Relaxed surfaces of HfNi2Si2 (I4/mmm)

Miller indices refer to the conventional cell with roughly a = 3.7 Å, c = 9.6 Å. A slab's termination, or an adsorbate's site, needn't be the most stable one. Unless it was free, the lattice is the bulk crystal's, which may come from another functional.

A (104) slab (11 Hf, 22 Ni and 22 Si atoms), relaxed in r2SCAN with the first 20 atoms held:
55
Lattice="3.7273 0 0 0 17.7366 0 0 0 26.1879" pbc="T T F"
Si 0 14.696 11.538
Ni 0 8.071 11.58
Si 0 10.315 11.622
Hf 1.864 12.506 11.58
Ni 0 16.94 11.58
Si 1.864 4.261 12.547
Hf 0 2.071 12.589
Ni 1.864 6.505 12.589
Ni 1.864 15.373 12.589
Si 1.864 17.617 12.631
Ni 0 4.938 13.599
Si 0 7.182 13.641
Hf 1.864 9.372 13.599
Si 0 11.562 13.557
Ni 0 13.807 13.599
Si 1.864 1.128 14.566
Ni 1.864 3.372 14.608
Ni 1.864 12.24 14.608
Hf 0 16.674 14.608
Si 1.864 14.484 14.65
Si 0 3.188 7.399
Ni 0 5.415 7.843
Hf 1.864 1.331 7.908
Si 1.864 6.37 8.407
Si 1.864 10.411 8.435
Ni 1.864 3.941 8.54
Hf 0 8.405 8.794
Ni 1.864 12.66 8.851
Si 0 17.66 9.298
Si 0 13.613 9.433
Ni 0 11.174 9.502
Ni 0 2.362 9.6
Hf 1.864 15.678 9.792
Ni 1.864 0.726 10.524
Hf 0 5.188 10.531
Si 1.864 7.377 10.539
Si 1.864 3.004 10.631
Ni 1.864 9.683 10.612
Ni 0 1.754 15.594
Hf 1.864 6.199 15.574
Si 0 8.452 15.575
Si 0 4.054 15.656
Ni 0 10.748 15.702
Hf 0 13.505 16.417
Ni 1.864 9.19 16.599
Ni 1.864 0.267 16.682
Si 1.864 15.574 16.746
Si 1.864 11.51 16.802
Ni 0 16.524 17.34
Hf 1.864 3.026 17.408
Ni 0 7.449 17.592
Si 0 1.036 17.772
Si 0 5.088 17.761
Ni 1.864 5.977 18.413
Si 1.864 8.185 18.541

A (116) slab (8 Hf, 16 Ni and 16 Si atoms), relaxed in r2SCAN:
40
Lattice="5.2712 0 0 0 9.2516 0 0 0 25.3485" pbc="T T F"
Si 0 3.264 7.575
Si 0 6.94 8.044
Ni 1.242 5.068 8.064
Ni 4.03 5.068 8.064
Hf 0 0.403 8.246
Si 2.636 0.729 8.72
Ni 1.36 2.602 9.217
Ni 3.911 2.602 9.217
Hf 2.636 7.312 9.368
Si 2.636 4.42 9.634
Si 0 7.845 10.248
Hf 0 5.023 10.598
Ni 1.341 0.405 10.663
Ni 3.93 0.405 10.663
Si 0 2.166 10.953
Si 2.636 5.591 11.608
Hf 2.636 2.735 12.015
Ni 1.316 7.367 11.993
Ni 3.955 7.367 11.993
Si 2.636 9.126 12.422
Si 0 3.344 12.927
Hf 0 0.484 13.334
Ni 1.32 5.104 13.356
Ni 3.951 5.104 13.356
Si 0 6.88 13.74
Si 2.636 1.053 14.396
Ni 1.294 2.814 14.686
Ni 3.977 2.814 14.686
Hf 2.636 7.448 14.75
Si 2.636 4.625 15.1
Si 0 8.051 15.715
Hf 0 5.159 15.98
Ni 1.276 0.617 16.131
Ni 3.996 0.617 16.131
Si 0 2.49 16.628
Hf 2.636 2.815 17.103
Si 2.636 5.531 17.304
Ni 1.394 7.403 17.285
Ni 3.877 7.403 17.285
Si 2.636 9.207 17.773
